Relaxed crystal structures

SrPtBr6 (R-3m), relaxed in r2SCAN+rVV10:
{"group": "R-3m", "cell": {"a": 10.852, "c": 7.624}, "sites": [["Sr", "3a", 0, 0, 0], ["Pt", "3b", 0, 0, 0.5], ["Br", "18h", 0.1077, 0.8923, 0.6882]]}

Ag2PtBr6 (R-3), relaxed in r2SCAN+rVV10:
{"group": "R-3", "cell": {"a": 6.852, "c": 17.291}, "sites": [["Pt", "3a", 0, 0, 0], ["Ag", "6c", 0, 0, 0.301], ["Br", "18f", 0.2767, -0.0348, 0.0834]]}

Ag2PtBr6 (P-3), relaxed in r2SCAN+rVV10:
{"group": "P-3", "cell": {"a": 6.563, "c": 6.114}, "sites": [["Pt", "1a", 0, 0, 0], ["Ag", "2d", "1/3", "2/3", 0.4613], ["Br", "6g", 0.3276, 0.024, 0.2301]]}

BaPtBr6 (F-43m), relaxed in r2SCAN+rVV10:
{"group": "F-43m", "cell": {"a": 10.093}, "sites": [["Ba", "4c", 0.25, 0.25, 0.25], ["Pt", "4a", 0, 0, 0], ["Br", "24f", 0.2447, 0, 0]]}

Ag2PtBr6 (P-3), relaxed in r2SCAN+rVV10:
{"group": "P-3", "cell": {"a": 6.825, "c": 6.188}, "sites": [["Ag", "2d", "1/3", "2/3", 0.0808], ["Pt", "1a", 0, 0, 0], ["Br", "6g", 0.0324, 0.3112, 0.7659]]}

Na2PtBr6 (P-3), relaxed in r2SCAN+rVV10:
{"group": "P-3", "cell": {"a": 6.96, "c": 6.349}, "sites": [["Na", "2d", "1/3", "2/3", 0.0447], ["Pt", "1a", 0, 0, 0], ["Br", "6g", 0.0315, 0.3038, 0.7688]]}

Ag2PtBr6 (C2/m), relaxed in r2SCAN+rVV10:
{"group": "C2/m", "cell": {"a": 6.551, "b": 11.398, "c": 6.713, "beta": 108.65}, "sites": [["Pt", "2a", 0, 0, 0], ["Ag", "4h", 0, 0.1692, 0.5], ["Br", "4i", 0.2492, 0, 0.7891], ["Br", "8j", 0.2279, 0.1566, 0.2339]]}

Ag2PtBr6 (I4/m), relaxed in r2SCAN+rVV10:
{"group": "I4/m", "cell": {"a": 7.665, "c": 8.191}, "sites": [["Pt", "2a", 0, 0, 0], ["Ag", "4d", 0, 0.5, 0.25], ["Br", "4e", 0, 0, 0.3006], ["Br", "8h", 0.2974, 0.1287, 0]]}

PtAu2Br6 (P-31m), relaxed in rev-vdW-DF2:
{"group": "P-31m", "cell": {"a": 6.613, "c": 6.115}, "sites": [["Pt", "1a", 0, 0, 0], ["Au", "2d", "1/3", "2/3", 0.5], ["Br", "6k", 0.3199, 0, 0.2344]]}

PtBr2 (R-3), relaxed in r2SCAN+rVV10:
{"group": "R-3", "cell": {"a": 10.996, "c": 7.807}, "sites": [["Pt", "9e", 0.5, 0, 0], ["Br", "18f", 0.7131, 0.8006, 0.631]]}

Ag2PtBr6 (P-31m), relaxed in r2SCAN+rVV10:
{"group": "P-31m", "cell": {"a": 6.55, "c": 6.157}, "sites": [["Pt", "1a", 0, 0, 0], ["Ag", "2d", "1/3", "2/3", 0.5], ["Br", "6k", 0.3165, 0, 0.2294]]}
